Relaxed structures: Cmcm YBO3(100) on Fm-3m PbS(100)

2 cells of YBO3(100) on 6 of PbS(100), with [001] along [011]; the film is strained by −3.3% and −4.6% in the plane and +3.5% along its normal. The learned potential PET-MAD placed the film on the substrate, for up to three pairs of terminations. DFT then relaxed up to 6 Å on each side of the interface, with the rest of the substrate held and the rest of the film rigid, and the same atoms of each slab alone.

The interface (48 B, 144 O, 48 Pb, 48 S and 48 Y atoms), relaxed in r2SCAN+rVV10:
336
Lattice="8.4066 0 0 0 12.6099 0 0 0 60.48" pbc="T T F"
S 0.006 0.008 7.729
S 4.209 0.008 7.729
Pb 2.106 2.104 7.683
Pb 6.309 2.104 7.683
S 0.006 4.211 7.729
S 4.209 4.211 7.729
Pb 2.106 6.307 7.683
Pb 6.309 6.307 7.683
S 0.006 8.414 7.729
S 4.209 8.414 7.729
Pb 2.106 10.511 7.683
Pb 6.309 10.511 7.683
S 2.107 2.099 10.46
S 6.31 2.099 10.46
Pb 0.003 4.201 10.504
Pb 4.206 4.201 10.504
S 2.107 6.302 10.46
S 6.31 6.302 10.46
Pb 0.003 8.404 10.504
Pb 4.206 8.404 10.504
S 2.107 10.505 10.46
S 6.31 10.505 10.46
Pb 0.003 12.607 10.504
Pb 4.206 12.607 10.504
S 0 0 13.613
S 4.203 0 13.613
Pb 2.102 2.102 13.613
Pb 6.305 2.102 13.613
S 0 4.203 13.613
S 4.203 4.203 13.613
Pb 2.102 6.305 13.613
Pb 6.305 6.305 13.613
S 0 8.407 13.613
S 4.203 8.407 13.613
Pb 2.102 10.508 13.613
Pb 6.305 10.508 13.613
Pb 0 0 16.585
Pb 4.203 0 16.585
S 2.102 2.102 16.585
S 6.305 2.102 16.585
Pb 0 4.203 16.585
Pb 4.203 4.203 16.585
S 2.102 6.305 16.585
S 6.305 6.305 16.585
Pb 0 8.407 16.585
Pb 4.203 8.407 16.585
S 2.102 10.508 16.585
S 6.305 10.508 16.585
S 0 0 19.557
S 4.203 0 19.557
Pb 2.102 2.102 19.557
Pb 6.305 2.102 19.557
S 0 4.203 19.557
S 4.203 4.203 19.557
Pb 2.102 6.305 19.557
Pb 6.305 6.305 19.557
S 0 8.407 19.557
S 4.203 8.407 19.557
Pb 2.102 10.508 19.557
Pb 6.305 10.508 19.557
Pb 0 0 22.529
Pb 4.203 0 22.529
S 2.102 2.102 22.529
S 6.305 2.102 22.529
Pb 0 4.203 22.529
Pb 4.203 4.203 22.529
S 2.102 6.305 22.529
S 6.305 6.305 22.529
Pb 0 8.407 22.529
Pb 4.203 8.407 22.529
S 2.102 10.508 22.529
S 6.305 10.508 22.529
Pb 2.099 6.303 25.437
Pb 6.301 6.303 25.436
S 4.201 4.191 25.541
S 8.405 8.416 25.541
S 8.405 0.019 25.614
Pb 2.155 2.034 25.605
Pb 6.247 2.034 25.605
S 8.404 4.173 25.619
S 4.2 8.434 25.618
Pb 2.044 10.573 25.605
Pb 6.358 10.573 25.604
S 4.201 12.589 25.613
S 2.099 6.301 28.152
S 6.301 6.305 28.152
Pb 8.404 4.343 28.309
Pb 4.201 8.262 28.306
Pb 4.202 4.447 28.43
Pb 8.405 8.158 28.425
S 2.107 2.249 28.559
S 6.292 2.245 28.561
S 2.087 10.359 28.56
S 6.312 10.355 28.558
Pb 8.405 0.297 29.063
Pb 4.2 12.301 29.066
O 2.971 5.153 31.05
O 5.448 5.153 31.05
O 7.174 7.443 31.049
O 1.245 7.441 31.052
O 1.207 0.911 31.2
O 7.214 0.912 31.198
O 3.011 11.682 31.199
O 5.41 11.685 31.201
Y 2.112 3.048 31.263
Y 6.308 3.049 31.262
Y 2.106 9.544 31.262
Y 6.317 9.549 31.261
B 4.209 4.878 31.673
B 0.006 7.716 31.673
B 0.007 1.279 31.835
B 4.211 11.315 31.836
O 0.007 2.791 31.928
O 4.21 3.366 31.886
O 0.007 9.228 31.886
O 4.212 9.803 31.929
Y 2.107 6.298 32.896
Y 6.311 6.298 32.891
O 1.262 4.301 33.135
O 7.16 4.303 33.134
O 4.21 5.518 33.083
O 0.005 7.077 33.084
O 2.959 8.291 33.133
O 5.466 8.294 33.136
O 0.005 0.751 33.236
O 2.951 1.974 33.187
O 5.471 1.976 33.188
B 4.211 2.643 33.187
B 0.007 3.64 33.179
B 4.212 8.954 33.179
B 0.008 9.951 33.187
O 1.27 10.618 33.188
O 7.156 10.621 33.187
O 4.209 11.844 33.236
Y 2.107 12.602 33.186
Y 6.311 12.602 33.188
O 0.006 2.833 34.427
O 4.209 3.495 34.384
O 0.007 9.099 34.384
O 4.21 9.761 34.427
B 4.21 5.004 34.529
B 0.006 7.59 34.53
B 0.006 1.346 34.614
B 4.21 11.248 34.613
O 1.224 0.995 35.237
O 7.195 0.995 35.24
Y 2.119 3.185 35.192
Y 6.301 3.186 35.189
O 2.998 5.343 35.166
O 5.422 5.343 35.166
O 1.22 7.252 35.164
O 7.201 7.252 35.169
Y 2.098 9.409 35.191
Y 6.322 9.409 35.189
O 2.993 11.599 35.239
O 5.427 11.6 35.239
O 3 2.164 36.974
O 5.423 2.183 36.98
O 1.217 4.125 36.976
O 7.201 4.108 36.979
Y 2.109 6.298 37.003
Y 6.311 6.296 37.008
O 3 8.469 36.974
O 5.423 8.488 36.98
O 1.217 10.43 36.976
O 7.201 10.413 36.979
Y 2.109 12.603 37.003
Y 6.311 12.601 37.008
B 4.213 1.813 37.612
B 0.005 4.481 37.612
B 4.213 8.117 37.612
B 0.005 10.785 37.612
O 4.211 0.336 37.771
O 0.006 5.956 37.769
O 4.211 6.641 37.771
O 0.006 12.261 37.769
B 0.011 0.478 39.017
O 7.165 1.146 39.017
O 1.261 1.153 39.018
O 4.209 2.392 39.018
Y 2.107 3.145 39.016
Y 6.312 3.144 39.017
O 0.005 3.9 39.017
O 2.952 5.139 39.019
O 5.453 5.138 39.018
B 4.204 5.813 39.018
B 0.011 6.783 39.017
O 1.261 7.458 39.018
O 7.165 7.451 39.017
O 4.209 8.697 39.018
Y 6.312 9.449 39.017
Y 2.107 9.45 39.016
O 0.005 10.205 39.017
O 2.952 11.444 39.019
O 5.453 11.443 39.018
B 4.204 12.118 39.018
O 4.211 0.335 40.266
O 0.005 5.957 40.266
O 4.211 6.64 40.266
O 0.005 12.261 40.266
B 4.213 1.812 40.424
B 0.005 4.48 40.424
B 4.213 8.117 40.424
B 0.005 10.785 40.424
Y 2.109 6.298 41.032
Y 6.311 6.296 41.028
Y 2.109 12.603 41.032
Y 6.311 12.601 41.028
O 3 2.163 41.061
O 5.422 2.184 41.055
O 1.217 4.125 41.059
O 7.201 4.107 41.056
O 3 8.468 41.061
O 5.422 8.489 41.055
O 1.217 10.43 41.059
O 7.201 10.412 41.056
O 1.217 0.972 42.828
O 7.201 0.955 42.832
O 3 5.316 42.827
O 5.423 5.336 42.833
O 1.217 7.277 42.828
O 7.201 7.26 42.832
O 3 11.621 42.827
O 5.423 11.641 42.833
Y 2.109 3.145 42.855
Y 6.311 3.144 42.861
Y 6.311 9.449 42.861
Y 2.109 9.45 42.855
B 0.005 1.328 43.465
B 4.213 4.965 43.465
B 0.005 7.633 43.465
B 4.213 11.27 43.465
O 0.006 2.804 43.622
O 4.211 3.488 43.624
O 0.006 9.109 43.622
O 4.211 9.793 43.624
O 0.005 0.748 44.87
O 2.952 1.987 44.871
O 5.453 1.986 44.87
B 4.204 2.661 44.871
B 0.011 3.63 44.87
O 1.261 4.306 44.87
O 7.165 4.299 44.869
O 4.209 5.545 44.87
Y 2.107 6.298 44.869
Y 6.312 6.296 44.87
O 0.005 7.053 44.87
O 2.952 8.292 44.871
O 5.453 8.29 44.87
B 4.204 8.966 44.871
B 0.011 9.935 44.87
O 1.261 10.611 44.87
O 7.165 10.604 44.869
O 4.209 11.85 44.87
Y 2.107 12.602 44.869
Y 6.312 12.601 44.87
O 0.005 2.804 46.118
O 4.211 3.487 46.119
O 0.005 9.109 46.118
O 4.211 9.792 46.119
B 0.005 1.327 46.277
B 4.213 4.964 46.277
B 0.005 7.632 46.277
B 4.213 11.269 46.277
O 1.217 0.972 46.912
O 7.201 0.955 46.909
Y 2.109 3.145 46.884
Y 6.311 3.143 46.881
O 3 5.315 46.914
O 5.422 5.336 46.908
O 1.217 7.277 46.912
O 7.201 7.26 46.909
Y 6.311 9.448 46.881
Y 2.109 9.45 46.884
O 3 11.62 46.914
O 5.422 11.641 46.908
O 2.998 2.179 48.697
O 5.422 2.179 48.697
O 1.218 4.11 48.698
O 7.201 4.11 48.695
Y 2.108 6.298 48.674
Y 6.311 6.297 48.678
O 2.998 8.484 48.697
O 5.422 8.484 48.697
O 1.218 10.415 48.698
O 7.201 10.415 48.695
Y 2.108 12.602 48.674
Y 6.311 12.602 48.678
B 4.21 1.839 49.33
B 0.006 4.451 49.33
B 4.21 8.143 49.33
B 0.006 10.756 49.33
O 4.208 0.334 49.474
O 0.006 5.956 49.474
O 4.208 6.639 49.474
O 0.006 12.261 49.474
B 0.007 0.494 50.669
O 1.27 1.151 50.684
O 7.15 1.153 50.686
O 2.946 5.136 50.686
O 5.474 5.138 50.683
B 4.209 5.796 50.669
B 0.007 6.799 50.669
O 1.27 7.456 50.684
O 7.15 7.458 50.686
O 2.946 11.441 50.686
O 5.474 11.443 50.683
B 4.209 12.101 50.669
O 4.21 2.376 50.762
O 0.005 3.913 50.763
O 4.21 8.681 50.762
O 0.005 10.217 50.763
Y 2.108 3.144 50.9
Y 6.31 3.146 50.901
Y 2.108 9.449 50.9
Y 6.31 9.451 50.901
O 4.211 0.235 51.976
O 0.007 6.053 51.974
O 4.211 6.54 51.976
O 0.007 12.358 51.974
B 4.208 1.781 52.211
B 0.006 4.509 52.21
B 4.208 8.086 52.211
B 0.006 10.814 52.21
Y 2.109 6.295 52.481
Y 6.311 6.3 52.483
Y 2.109 12.6 52.481
Y 6.311 12.605 52.483
O 2.959 2.042 52.788
O 5.457 2.045 52.788
O 1.254 4.243 52.788
O 7.162 4.247 52.788
O 2.959 8.347 52.788
O 5.457 8.35 52.788
O 1.254 10.548 52.788
O 7.162 10.552 52.788

The strained slab of Cmcm YBO3(100) alone (48 B, 144 O and 48 Y atoms), relaxed in r2SCAN+rVV10:
240
Lattice="8.4066 0 0 0 12.6099 0 0 0 35.84" pbc="T T F"
O 1.256 1.094 7.081
O 7.161 1.095 7.081
O 2.958 5.193 7.08
O 5.459 5.194 7.08
O 1.256 7.399 7.081
O 7.161 7.401 7.08
O 2.958 11.498 7.081
O 5.459 11.499 7.081
Y 2.107 3.143 7.383
Y 6.311 3.144 7.382
Y 2.108 9.449 7.383
Y 6.311 9.45 7.382
B 0.005 1.357 7.661
B 4.209 4.931 7.661
B 0.005 7.663 7.661
B 4.209 11.236 7.661
O 0.006 2.894 7.9
O 4.209 3.393 7.9
O 0.006 9.2 7.9
O 4.209 9.699 7.9
Y 2.107 6.297 8.968
Y 6.31 6.297 8.967
Y 2.107 12.601 8.969
Y 6.31 12.602 8.969
O 0.005 0.756 9.104
O 4.209 5.533 9.104
O 0.005 7.061 9.104
O 4.209 11.838 9.105
O 2.948 1.983 9.181
O 5.471 1.984 9.182
B 4.209 2.647 9.195
B 0.006 3.642 9.194
O 1.268 4.304 9.182
O 7.151 4.305 9.181
O 2.948 8.288 9.181
O 5.472 8.289 9.182
B 4.209 8.952 9.194
B 0.006 9.946 9.195
O 1.268 10.609 9.182
O 7.151 10.611 9.181
O 0.005 2.801 10.392
O 4.208 3.488 10.392
O 0.005 9.105 10.392
O 4.208 9.793 10.392
B 0.005 1.293 10.534
B 4.209 4.995 10.534
B 0.005 7.598 10.534
B 4.209 11.3 10.534
O 1.219 0.956 11.166
O 7.198 0.956 11.168
Y 2.107 3.144 11.186
Y 6.311 3.145 11.183
O 2.996 5.333 11.167
O 5.423 5.333 11.168
O 1.219 7.261 11.166
O 7.198 7.261 11.168
Y 2.107 9.449 11.186
Y 6.311 9.449 11.183
O 2.996 11.637 11.167
O 5.423 11.638 11.167
O 2.999 2.163 12.951
O 5.422 2.183 12.957
O 1.216 4.124 12.952
O 7.2 4.107 12.956
Y 2.108 6.297 12.979
Y 6.31 6.296 12.985
O 2.999 8.468 12.951
O 5.422 8.488 12.957
O 1.216 10.429 12.952
O 7.2 10.412 12.956
Y 2.108 12.602 12.979
Y 6.31 12.601 12.985
B 4.212 1.812 13.589
B 0.004 4.48 13.588
B 4.212 8.117 13.589
B 0.004 10.785 13.588
O 4.21 0.335 13.748
O 0.005 5.956 13.746
O 4.21 6.64 13.748
O 0.005 12.261 13.746
B 0.011 0.477 14.994
O 7.164 1.146 14.993
O 1.26 1.152 14.994
O 4.208 2.391 14.994
Y 2.106 3.145 14.993
Y 6.311 3.143 14.994
O 0.004 3.9 14.994
O 2.951 5.139 14.995
O 5.452 5.137 14.994
B 4.203 5.813 14.994
B 0.011 6.782 14.994
O 1.26 7.457 14.994
O 7.164 7.451 14.993
O 4.208 8.696 14.994
Y 2.106 9.449 14.993
Y 6.311 9.448 14.994
O 0.004 10.205 14.994
O 2.951 11.444 14.995
O 5.452 11.442 14.994
B 4.203 12.118 14.994
O 4.21 0.334 16.242
O 0.005 5.956 16.242
O 4.21 6.639 16.242
O 0.005 12.261 16.242
B 4.212 1.811 16.401
B 0.004 4.479 16.401
B 4.212 8.116 16.401
B 0.004 10.784 16.401
O 2.999 2.162 17.038
O 5.421 2.183 17.032
O 1.216 4.124 17.036
O 7.201 4.106 17.033
Y 2.108 6.297 17.008
Y 6.31 6.295 17.005
O 2.999 8.467 17.038
O 5.421 8.488 17.032
O 1.216 10.429 17.036
O 7.201 10.411 17.033
Y 2.108 12.602 17.008
Y 6.31 12.6 17.005
O 1.216 0.972 18.805
O 7.2 0.955 18.808
Y 2.108 3.145 18.832
Y 6.31 3.143 18.837
O 2.999 5.316 18.804
O 5.422 5.335 18.81
O 1.216 7.277 18.805
O 7.2 7.26 18.808
Y 2.108 9.45 18.832
Y 6.31 9.448 18.837
O 2.999 11.621 18.804
O 5.422 11.64 18.81
B 0.004 1.327 19.441
B 4.212 4.965 19.441
B 0.004 7.632 19.441
B 4.212 11.269 19.441
O 0.005 2.803 19.599
O 4.21 3.488 19.6
O 0.005 9.108 19.599
O 4.21 9.793 19.6
O 0.004 0.747 20.847
O 2.951 1.986 20.848
O 5.452 1.985 20.847
B 4.203 2.66 20.847
B 0.011 3.63 20.847
O 1.26 4.305 20.847
O 7.164 4.298 20.846
O 4.208 5.544 20.847
Y 2.106 6.297 20.845
Y 6.311 6.296 20.847
O 0.004 7.052 20.847
O 2.951 8.291 20.848
O 5.452 8.29 20.847
B 4.203 8.965 20.847
B 0.011 9.935 20.847
O 1.26 10.61 20.847
O 7.164 10.603 20.846
O 4.208 11.849 20.847
Y 2.106 12.602 20.845
Y 6.311 12.601 20.847
O 0.005 2.804 22.095
O 4.21 3.487 22.095
O 0.005 9.108 22.095
O 4.21 9.792 22.095
B 0.004 1.327 22.253
B 4.212 4.963 22.253
B 0.004 7.632 22.253
B 4.212 11.268 22.253
O 1.216 0.972 22.888
O 7.201 0.954 22.886
Y 2.108 3.145 22.861
Y 6.31 3.143 22.858
O 2.999 5.315 22.89
O 5.421 5.336 22.884
O 1.216 7.277 22.888
O 7.201 7.259 22.886
Y 2.108 9.45 22.861
Y 6.31 9.447 22.858
O 2.999 11.62 22.89
O 5.421 11.641 22.884
O 2.997 2.179 24.674
O 5.421 2.178 24.674
O 1.217 4.109 24.675
O 7.2 4.109 24.672
Y 2.107 6.297 24.651
Y 6.31 6.296 24.655
O 2.997 8.484 24.674
O 5.421 8.483 24.674
O 1.217 10.414 24.675
O 7.2 10.414 24.672
Y 2.107 12.602 24.651
Y 6.31 12.601 24.655
B 4.209 1.838 25.306
B 0.005 4.45 25.306
B 4.209 8.143 25.306
B 0.005 10.756 25.306
O 4.207 0.334 25.451
O 0.005 5.955 25.451
O 4.207 6.638 25.451
O 0.005 12.26 25.451
B 0.006 0.493 26.646
B 4.209 5.795 26.645
B 0.006 6.798 26.646
B 4.209 12.1 26.645
O 1.269 1.151 26.66
O 7.149 1.152 26.662
O 4.209 2.376 26.739
O 0.004 3.912 26.739
O 2.945 5.136 26.662
O 5.473 5.138 26.66
O 1.269 7.455 26.66
O 7.149 7.457 26.662
O 4.209 8.681 26.739
O 0.004 10.217 26.739
O 2.945 11.441 26.662
O 5.473 11.443 26.66
Y 2.107 3.143 26.877
Y 6.309 3.145 26.877
Y 2.107 9.448 26.877
Y 6.309 9.45 26.877
O 4.21 0.235 27.953
O 0.006 6.053 27.951
O 4.21 6.54 27.953
O 0.006 12.358 27.951
B 4.208 1.78 28.188
B 0.005 4.509 28.187
B 4.208 8.085 28.188
B 0.005 10.814 28.187
Y 2.108 6.295 28.458
Y 6.311 6.299 28.46
Y 2.108 12.6 28.458
Y 6.311 12.604 28.46
O 2.958 2.042 28.765
O 5.457 2.045 28.765
O 1.253 4.242 28.765
O 7.162 4.247 28.765
O 2.958 8.347 28.765
O 5.457 8.35 28.765
O 1.253 10.547 28.765
O 7.162 10.552 28.765
